Relaxed structures: I4/mmm In(001) on P42/mnm ZnF2(100)

4 cells of In(001) on 3 of ZnF2(100), with [110] along [010]; the film is strained by +0.4% and +0.1% in the plane and −0.4% along its normal. The learned potential PET-MAD placed the film on the substrate, for up to three pairs of terminations. DFT then relaxed up to 6 Å on each side of the interface, with the rest of the substrate held and the rest of the film rigid, and the same atoms of each slab alone.

The interface (F48In20Zn24), relaxed in r2SCAN+rVV10:
92
Lattice="0 4.683 0 -9.3961 0 0 0 0 44.8" pbc="T T F"
F -6.267 1.725 7.184
F -3.135 1.725 7.184
F -0.003 1.725 7.184
Zn -7.832 2.306 8.158
Zn -4.7 2.306 8.158
Zn -1.568 2.306 8.158
F -6.265 3.37 9.034
F -3.133 3.37 9.034
F -0.001 3.37 9.034
F -7.829 0.973 9.648
F -4.697 0.973 9.648
F -1.565 0.973 9.648
Zn -9.395 0.006 10.533
Zn -6.263 0.006 10.533
Zn -3.131 0.006 10.533
F -7.829 3.748 11.436
F -4.696 3.748 11.436
F -1.564 3.748 11.436
F -6.264 1.41 11.971
F -3.132 1.41 11.971
F 0 1.41 11.971
Zn -7.83 2.341 12.877
Zn -4.698 2.341 12.877
Zn -1.566 2.341 12.877
F -6.264 3.265 13.801
F -3.132 3.265 13.801
F 0 3.265 13.801
F -7.83 0.924 14.295
F -4.698 0.924 14.295
F -1.566 0.924 14.295
Zn -6.264 0 15.219
Zn -3.132 0 15.219
Zn 0 0 15.219
F -7.83 3.76 16.142
F -4.698 3.76 16.142
F -1.566 3.76 16.142
F -6.264 1.418 16.637
F -3.132 1.418 16.637
F 0 1.418 16.637
Zn -7.83 2.341 17.56
Zn -4.698 2.341 17.56
Zn -1.566 2.341 17.56
F -6.264 3.265 18.484
F -3.132 3.265 18.484
F 0 3.265 18.484
F -7.83 0.924 18.978
F -4.698 0.924 18.978
F -1.566 0.924 18.978
Zn -6.264 0 19.902
Zn -3.132 0 19.902
Zn 0 0 19.902
F -1.567 3.715 20.733
F -7.814 3.724 20.787
F -4.713 3.724 20.789
F -9.365 1.348 21.383
F -6.262 1.393 21.394
F -3.162 1.351 21.383
Zn -1.566 2.33 22.149
Zn -7.791 2.38 22.284
Zn -4.733 2.38 22.29
F -3.111 3.377 22.971
F -0.018 3.377 22.96
F -6.263 3.409 23.18
F -7.839 1.088 23.833
F -4.686 1.085 23.84
F -1.565 1.139 23.759
Zn -0.011 0 24.427
Zn -3.115 4.682 24.444
Zn -6.266 4.68 24.835
F -1.556 3.86 25.322
F -7.976 3.712 25.366
F -4.556 3.713 25.371
In -6.308 1.009 27.534
In -8.779 3.01 27.598
In -3.872 3.027 27.617
In -1.651 0.742 27.663
In -8.646 0.695 29.917
In -6.322 3.171 29.859
In -4.046 0.702 29.959
In -1.641 3.012 30.001
In -5.146 1.922 32.491
In -0.448 1.922 32.491
In -7.495 4.263 32.491
In -2.797 4.263 32.491
In -7.494 1.916 34.84
In -2.796 1.916 34.84
In -5.145 4.258 34.84
In -0.447 4.258 34.84
In -5.145 1.92 37.189
In -0.447 1.92 37.189
In -7.494 4.262 37.189
In -2.796 4.262 37.189

The strained slab of I4/mmm In(001) alone (In20), relaxed in r2SCAN+rVV10:
20
Lattice="0 4.683 0 -9.3961 0 0 0 0 22.4" pbc="T T F"
In -6.28 1.3 6.526
In -1.582 1.289 6.503
In -8.626 3.636 6.518
In -3.932 3.638 6.521
In -8.637 1.29 8.867
In -3.917 1.292 8.869
In -6.278 3.633 8.877
In -1.577 3.629 8.86
In -6.263 1.295 11.2
In -1.565 1.295 11.2
In -8.612 3.637 11.2
In -3.914 3.637 11.2
In -8.611 1.29 13.548
In -3.913 1.29 13.548
In -6.262 3.631 13.548
In -1.564 3.631 13.548
In -6.261 1.294 15.897
In -1.563 1.294 15.897
In -8.611 3.635 15.897
In -3.913 3.635 15.897
